Relaxed crystal structures

LaTa2O6 (Fm-3m), relaxed in r2SCAN:
{"group": "Fm-3m", "cell": {"a": 7.928}, "sites": [["La", "4a", 0, 0, 0], ["Ta", "8c", 0.25, 0.25, 0.25], ["O", "24d", 0, 0.25, 0.25]]}

La2Ta4O13 (I4/mmm), relaxed in r2SCAN:
{"group": "I4/mmm", "cell": {"a": 3.901, "c": 32.433}, "sites": [["La", "4e", 0, 0, 0.3707], ["Ta", "4e", 0, 0, 0.0593], ["Ta", "4e", 0, 0, 0.1987], ["O", "2a", 0, 0, 0], ["O", "8g", 0, 0.5, 0.0667], ["O", "4e", 0, 0, 0.1218], ["O", "8g", 0, 0.5, 0.1801], ["O", "4e", 0, 0, 0.2518]]}

LiLaO2 (P4/nmm), relaxed in r2SCAN:
{"group": "P4/nmm", "origin": 2, "cell": {"a": 3.767, "c": 7.4}, "sites": [["La", "2c", 0.25, 0.25, 0.1814], ["Li", "2b", 0.75, 0.25, 0.5], ["O", "2a", 0.75, 0.25, 0], ["O", "2c", 0.25, 0.25, 0.612]]}

Li4Ta2O7 (I4/mmm), relaxed in r2SCAN:
{"group": "I4/mmm", "cell": {"a": 4.03, "c": 16.589}, "sites": [["Li", "4d", 0, 0.5, 0.25], ["Li", "4e", 0, 0, 0.1478], ["Ta", "4e", 0, 0, 0.3834], ["O", "2b", 0, 0, 0.5], ["O", "4e", 0, 0, 0.2662], ["O", "8g", 0, 0.5, 0.1225]]}

Li4Ta2O7 (I4/mmm), relaxed in r2SCAN:
{"group": "I4/mmm", "cell": {"a": 3.934, "c": 18.488}, "sites": [["Li", "4d", 0, 0.5, 0.25], ["Li", "4c", 0, 0.5, 0], ["Ta", "4e", 0, 0, 0.3824], ["O", "2b", 0, 0, 0.5], ["O", "4e", 0, 0, 0.2816], ["O", "8g", 0, 0.5, 0.1054]]}

Li3TaO4 (P4/mmm), relaxed in r2SCAN:
{"group": "P4/mmm", "cell": {"a": 3.947, "c": 11.329}, "sites": [["Li", "4i", 0, 0.5, 0.0991], ["Li", "2h", 0.5, 0.5, 0.3649], ["Ta", "2g", 0, 0, 0.3234], ["O", "1c", 0.5, 0.5, 0], ["O", "2g", 0, 0, 0.1556], ["O", "4i", 0, 0.5, 0.3291], ["O", "1b", 0, 0, 0.5]]}

Li4Ta2O7 (P4mm), relaxed in r2SCAN:
{"group": "P4mm", "cell": {"a": 3.905, "c": 9.818}, "sites": [["Li", "2c", 0.5, 0, 0.51], ["Li", "1b", 0.5, 0.5, 0.3347], ["Li", "1b", 0.5, 0.5, 0.7118], ["Ta", "1a", 0, 0, 0.2537], ["Ta", "1a", 0, 0, 0.8491], ["O", "1a", 0, 0, 0.0278], ["O", "1a", 0, 0, 0.4399], ["O", "1b", 0.5, 0.5, 0.5288], ["O", "2c", 0.5, 0, 0.2434], ["O", "2c", 0.5, 0, 0.7999]]}

LaTa2O6 (C2/c), relaxed in r2SCAN:
{"group": "C2/c", "cell": {"a": 11.243, "b": 8.975, "c": 5.37, "beta": 114.87}, "sites": [["La", "4e", 0, 0.1909, 0.25], ["Ta", "8f", 0.2309, 0.4221, -0.0481], ["O", "8f", 0.1453, 0.2537, 0.0336], ["O", "8f", 0.1365, 0.4115, 0.533], ["O", "8f", 0.1405, 0.0386, 0.6503]]}

LaTa2O6 (Pmma), relaxed in r2SCAN:
{"group": "Pmma", "cell": {"a": 5.602, "b": 7.943, "c": 5.61}, "sites": [["La", "2e", 0.25, 0, 0.7448], ["Ta", "4k", 0.25, 0.2609, 0.2504], ["O", "2e", 0.25, 0, 0.2831], ["O", "2f", 0.25, 0.5, 0.2193], ["O", "4g", 0, 0.2086, 0], ["O", "4h", 0, 0.2399, 0.5]]}
